Relaxed structures from a DFT study of the ligand transfer F* + Al(CH3)3 → CH3* + AlF(CH3)2, which hands CH3 to a top Si atom (originally bonded to 3 N and 1 F) on β-Si3N4(0001) with 6.0 F and 6.0 NH per nm²

They can include metastable forms and reference structures, such as a clean host or a free molecule. Learned potentials proposed many of the starting structures, and made any amorphous part.

A slab (AlC3F9H36N60Si45), relaxed in r2SCAN+rVV10 with the first 60 atoms held:
154
Lattice="13.1581 0 0 -6.5791 11.3953 0 0 0 25" pbc="T T F"
H 10.907 0.976 6
H 6.859 1.361 6
H 1.971 1.461 6
H 4.328 4.775 6
H 0.28 5.159 6
H 8.55 5.26 6
H -2.251 8.573 6
H 6.859 8.958 6
H 1.971 9.058 6
H 4.546 1.866 6.36
H -0.657 2.727 6.36
H 9.269 3.005 6.359
H -2.033 5.664 6.36
H 5.922 6.525 6.36
H 2.689 6.803 6.359
H 4.546 9.463 6.36
H -0.657 10.323 6.36
H -3.89 10.602 6.359
N 8.772 0 7.197
Si 10.487 0.212 7.197
Si 7.731 1.379 7.197
Si 1.52 2.207 7.197
N -0.203 2.392 7.197
N 4.609 2.426 7.197
N 8.752 2.779 7.197
N 2.193 3.798 7.197
Si 3.908 4.011 7.197
Si 1.152 5.177 7.197
Si 8.099 6.006 7.197
N -1.97 6.225 7.197
N 6.376 6.191 7.197
N 2.173 6.577 7.197
N -4.386 7.597 7.197
Si -2.672 7.809 7.197
Si 7.731 8.975 7.197
Si 1.52 9.804 7.197
N -0.203 9.989 7.197
N 4.609 10.023 7.197
N -4.406 10.375 7.197
N 4.386 0 8.649
N 10.985 1.02 8.649
N 1.97 1.372 8.649
N 6.783 1.406 8.649
Si 5.059 1.591 8.649
Si -1.152 2.42 8.649
Si 9.251 3.586 8.649
N -2.193 3.799 8.649
N 4.406 4.818 8.649
N 0.203 5.205 8.649
N 8.549 5.171 8.649
Si -1.52 5.389 8.649
Si 5.427 6.218 8.649
Si 2.672 7.384 8.649
N 4.386 7.597 8.649
N -2.173 8.617 8.649
N 1.97 8.969 8.649
N 6.782 9.003 8.649
Si 5.059 9.188 8.649
Si -1.152 10.017 8.649
Si -3.908 11.183 8.649
N 8.771 0.001 10.103
Si 10.488 0.202 10.092
Si 7.738 1.386 10.093
Si 1.509 2.212 10.085
N -0.218 2.387 10.105
N 4.62 2.415 10.106
N 8.755 2.794 10.104
N 2.192 3.798 10.105
Si 3.91 4.001 10.092
Si 1.16 5.185 10.092
Si 8.09 6.009 10.092
N -1.958 6.213 10.104
N 6.361 6.185 10.103
N 2.177 6.593 10.104
N -4.385 7.597 10.103
Si -2.669 7.799 10.092
Si 7.739 8.982 10.091
Si 1.51 9.809 10.092
N -0.219 9.986 10.104
N 4.62 10.013 10.103
N -4.403 10.392 10.104
N 10.95 1.027 11.535
N 1.997 1.398 11.531
N 6.792 1.372 11.537
N 4.366 4.831 11.532
N 0.215 5.17 11.538
N 8.576 5.197 11.535
N -2.208 8.626 11.535
N 1.995 8.997 11.535
N 6.793 8.971 11.533
Si 5.076 1.591 11.576
Si -1.166 2.405 11.571
Si 9.244 3.602 11.572
Si -1.503 5.387 11.572
Si 5.418 6.206 11.57
Si 2.667 7.403 11.569
Si 5.077 9.187 11.57
Si -1.161 10.003 11.572
Si -3.912 11.191 11.573
N 4.385 0 11.678
N -2.192 3.798 11.674
N 4.388 7.598 11.671
Si 1.54 2.244 12.942
N -0.141 2.349 12.949
N 4.611 2.507 12.949
N 8.688 2.743 12.945
N 6.44 6.149 12.942
N -1.967 6.298 12.946
N 2.112 6.548 12.945
N -0.14 9.95 12.946
N 4.612 10.098 12.944
N -4.474 10.337 12.949
Si 10.464 0.23 12.982
Si 7.728 1.35 12.982
Si 3.891 4.037 12.982
Si 1.146 5.162 12.984
Si 8.127 6.015 12.981
Si -2.693 7.826 12.981
Si 7.723 8.941 12.98
Si 1.547 9.815 12.982
N 8.772 0 13.131
N 2.194 3.805 13.141
N -4.385 7.596 13.131
H 4.699 2.022 13.836
H -0.59 2.602 13.823
H 9.123 3.03 13.814
H -1.943 5.775 13.813
H 5.977 6.392 13.809
H 2.549 6.834 13.812
H 4.644 9.577 13.812
H -0.605 10.186 13.813
H -3.983 10.551 13.81
F 2.072 1.377 14.219
F 4.342 4.902 14.239
F -2.23 8.673 14.248
F 6.743 8.899 14.235
F 10.926 1.075 14.251
F 6.765 1.327 14.251
F 0.188 5.14 14.254
F 8.629 5.194 14.251
F 2.049 8.995 14.252
H -3.548 10.275 16.026
H 4.716 1.706 16.081
H 0.481 3.304 16.087
H 3.887 3.269 16.111
H -5.317 10.288 16.052
H -0.398 1.767 16.151
Al 2.146 1.326 16.277
C 3.865 2.249 16.508
C 0.467 2.31 16.547
C -4.425 10.766 16.465
H -4.401 10.494 17.526
H 4.094 2.343 17.576
H 0.26 2.476 17.609

A slab (AlC3F9H36N60Si45), relaxed in r2SCAN+rVV10 with the first 60 atoms held:
154
Lattice="13.1581 0 0 -6.5791 11.3953 0 0 0 25" pbc="T T F"
H 10.907 0.976 6
H 6.859 1.361 6
H 1.971 1.461 6
H 4.328 4.775 6
H 0.28 5.159 6
H 8.55 5.26 6
H -2.251 8.573 6
H 6.859 8.958 6
H 1.971 9.058 6
H 4.546 1.866 6.36
H -0.657 2.727 6.36
H 9.269 3.005 6.359
H -2.033 5.664 6.36
H 5.922 6.525 6.36
H 2.689 6.803 6.359
H 4.546 9.463 6.36
H -0.657 10.323 6.36
H -3.89 10.602 6.359
N 8.772 0 7.197
Si 10.487 0.212 7.197
Si 7.731 1.379 7.197
Si 1.52 2.207 7.197
N -0.203 2.392 7.197
N 4.609 2.426 7.197
N 8.752 2.779 7.197
N 2.193 3.798 7.197
Si 3.908 4.011 7.197
Si 1.152 5.177 7.197
Si 8.099 6.006 7.197
N -1.97 6.225 7.197
N 6.376 6.191 7.197
N 2.173 6.577 7.197
N -4.386 7.597 7.197
Si -2.672 7.809 7.197
Si 7.731 8.975 7.197
Si 1.52 9.804 7.197
N -0.203 9.989 7.197
N 4.609 10.023 7.197
N -4.406 10.375 7.197
N 4.386 0 8.649
N 10.985 1.02 8.649
N 1.97 1.372 8.649
N 6.783 1.406 8.649
Si 5.059 1.591 8.649
Si -1.152 2.42 8.649
Si 9.251 3.586 8.649
N -2.193 3.799 8.649
N 4.406 4.818 8.649
N 0.203 5.205 8.649
N 8.549 5.171 8.649
Si -1.52 5.389 8.649
Si 5.427 6.218 8.649
Si 2.672 7.384 8.649
N 4.386 7.597 8.649
N -2.173 8.617 8.649
N 1.97 8.969 8.649
N 6.782 9.003 8.649
Si 5.059 9.188 8.649
Si -1.152 10.017 8.649
Si -3.908 11.183 8.649
N 8.771 0 10.103
Si 10.487 0.201 10.091
Si 7.738 1.385 10.093
Si 1.509 2.211 10.086
N -0.218 2.385 10.103
N 4.618 2.413 10.106
N 8.756 2.793 10.102
N 2.193 3.797 10.105
Si 3.911 4 10.092
Si 1.161 5.186 10.092
Si 8.089 6.011 10.092
N -1.955 6.216 10.103
N 6.361 6.187 10.104
N 2.177 6.594 10.105
N -4.385 7.598 10.102
Si -2.668 7.8 10.093
Si 7.739 8.983 10.092
Si 1.509 9.808 10.093
N -0.219 9.983 10.105
N 4.622 10.013 10.104
N -4.404 10.393 10.104
N 10.948 1.028 11.534
N 1.991 1.394 11.535
N 6.793 1.374 11.538
N 4.369 4.827 11.536
N 0.217 5.171 11.538
N 8.574 5.198 11.534
N -2.205 8.623 11.538
N 1.993 8.997 11.538
N 6.795 8.976 11.536
Si 5.077 1.588 11.575
Si -1.171 2.406 11.563
Si 9.244 3.604 11.567
Si -1.5 5.387 11.568
Si 5.417 6.206 11.571
Si 2.666 7.404 11.572
Si 5.078 9.188 11.573
Si -1.159 10.001 11.576
Si -3.912 11.191 11.573
N -2.193 3.8 11.663
N 4.388 7.599 11.672
N -2.193 11.393 11.673
Si 1.53 2.245 12.944
N -0.149 2.36 12.94
N 8.696 2.746 12.94
N 6.439 6.151 12.944
N -1.965 6.291 12.944
N 2.111 6.546 12.948
N 4.616 10.101 12.947
Si 10.465 0.232 12.983
Si 7.733 1.355 12.981
N 4.606 2.495 12.951
Si 3.892 4.029 12.983
Si 1.147 5.159 12.985
Si 8.126 6.015 12.981
Si -2.69 7.819 12.981
Si 7.729 8.943 12.982
Si 1.545 9.817 12.986
N -0.142 9.956 12.952
N -4.46 10.334 12.953
N 8.774 0.002 13.132
N 2.194 3.802 13.133
N -4.383 7.594 13.131
H 4.697 1.995 13.829
H -0.609 2.614 13.807
H 9.122 3.04 13.81
H -1.935 5.771 13.812
H 5.976 6.4 13.81
H 2.544 6.837 13.817
H 4.664 9.588 13.819
H -0.605 10.211 13.819
H -3.912 10.515 13.789
F 10.929 1.08 14.25
F 2.003 1.391 14.245
F 6.755 8.901 14.242
F 6.784 1.355 14.256
F 4.35 4.877 14.25
F 0.189 5.124 14.256
F 8.627 5.193 14.251
F -2.229 8.652 14.255
F 2.05 8.996 14.253
H 4.375 0.024 14.748
C 4.203 0.155 15.825
H 5.069 0.708 16.199
Al 2.489 1.065 16.226
H 0.006 0.381 16.261
H 3.301 3.534 16.267
H -5.574 10.33 16.306
H -2.328 10.547 16.259
H 1.576 3.45 16.613
C -5.647 11.358 16.67
C 2.533 2.944 16.778
H 2.744 3.032 17.849
H -5.794 11.296 17.754

A slab (CF8H30N60Si45), relaxed in r2SCAN+rVV10 with the first 60 atoms held:
144
Lattice="13.1581 0 0 -6.5791 11.3953 0 0 0 25" pbc="T T F"
H 10.907 0.976 6
H 6.859 1.361 6
H 1.971 1.461 6
H 4.328 4.775 6
H 0.28 5.159 6
H 8.55 5.26 6
H -2.251 8.573 6
H 6.859 8.958 6
H 1.971 9.058 6
H 4.546 1.866 6.36
H -0.657 2.727 6.36
H 9.269 3.005 6.359
H -2.033 5.664 6.36
H 5.922 6.525 6.36
H 2.689 6.803 6.359
H 4.546 9.463 6.36
H -0.657 10.323 6.36
H -3.89 10.602 6.359
N 8.772 0 7.197
Si 10.487 0.212 7.197
Si 7.731 1.379 7.197
Si 1.52 2.207 7.197
N -0.203 2.392 7.197
N 4.609 2.426 7.197
N 8.752 2.779 7.197
N 2.193 3.798 7.197
Si 3.908 4.011 7.197
Si 1.152 5.177 7.197
Si 8.099 6.006 7.197
N -1.97 6.225 7.197
N 6.376 6.191 7.197
N 2.173 6.577 7.197
N -4.386 7.597 7.197
Si -2.672 7.809 7.197
Si 7.731 8.975 7.197
Si 1.52 9.804 7.197
N -0.203 9.989 7.197
N 4.609 10.023 7.197
N -4.406 10.375 7.197
N 4.386 0 8.649
N 10.985 1.02 8.649
N 1.97 1.372 8.649
N 6.783 1.406 8.649
Si 5.059 1.591 8.649
Si -1.152 2.42 8.649
Si 9.251 3.586 8.649
N -2.193 3.799 8.649
N 4.406 4.818 8.649
N 0.203 5.205 8.649
N 8.549 5.171 8.649
Si -1.52 5.389 8.649
Si 5.427 6.218 8.649
Si 2.672 7.384 8.649
N 4.386 7.597 8.649
N -2.173 8.617 8.649
N 1.97 8.969 8.649
N 6.782 9.003 8.649
Si 5.059 9.188 8.649
Si -1.152 10.017 8.649
Si -3.908 11.183 8.649
Si 10.49 0.203 10.092
Si 7.739 1.382 10.091
Si 1.51 2.203 10.108
N -0.218 2.387 10.103
N 4.621 2.415 10.107
N 8.75 2.793 10.102
N 2.193 3.793 10.103
Si 3.907 4.001 10.091
Si 1.161 5.178 10.091
Si 8.088 6.01 10.092
N -1.96 6.214 10.103
N 6.361 6.189 10.103
N 2.177 6.59 10.102
N -4.386 7.598 10.107
Si -2.669 7.798 10.091
Si 7.741 8.985 10.091
Si 1.512 9.806 10.092
N -0.217 9.982 10.103
N 4.621 10.013 10.104
N -4.399 10.39 10.101
N 2.194 11.394 10.104
N 10.949 1.03 11.536
N 6.795 1.363 11.536
N 4.366 4.834 11.53
N 0.212 5.168 11.53
N 8.568 5.195 11.536
N -2.202 8.619 11.537
N 1.998 8.993 11.535
N 6.795 8.979 11.537
N 1.983 1.386 11.559
Si 5.079 1.587 11.571
Si -1.164 2.414 11.566
Si 9.24 3.602 11.566
Si -1.501 5.385 11.566
Si 5.415 6.205 11.568
Si 2.664 7.394 11.57
Si 5.076 9.186 11.57
Si -1.158 9.999 11.57
Si -3.91 11.199 11.567
N 10.956 3.802 11.661
N 4.387 7.598 11.674
N -2.188 11.391 11.676
N -0.156 2.385 12.935
N 4.635 2.511 12.942
N 8.687 2.742 12.943
N 6.436 6.156 12.944
N -1.962 6.292 12.947
N 2.104 6.535 12.941
N -0.136 9.945 12.945
N 4.616 10.098 12.946
N -4.436 10.314 12.94
Si 10.469 0.231 12.979
Si 7.733 1.345 12.976
Si 3.88 4.029 12.972
Si 1.152 5.131 12.972
Si 8.121 6.01 12.982
Si -2.69 7.816 12.977
Si 7.733 8.938 12.976
Si 1.551 9.81 12.979
Si 1.538 2.178 13.055
N 2.199 3.789 13.114
N 8.776 7.587 13.137
N 2.197 11.391 13.136
H -3.837 10.442 13.746
H 4.852 2.072 13.827
H -0.644 2.57 13.802
H 9.129 3.027 13.808
H -1.934 5.765 13.811
H 5.967 6.393 13.81
H 2.538 6.82 13.81
H 4.623 9.567 13.808
H -0.599 10.194 13.811
F 10.928 1.065 14.26
F 6.772 1.323 14.254
F 4.353 4.858 14.253
F 0.199 5.116 14.253
F 8.615 5.189 14.257
F -2.24 8.671 14.25
F 6.778 8.931 14.254
F 2.053 8.992 14.254
C 1.928 1.352 14.673
H 2.964 1.024 14.775
H 1.27 0.507 14.868
H 1.759 2.109 15.446
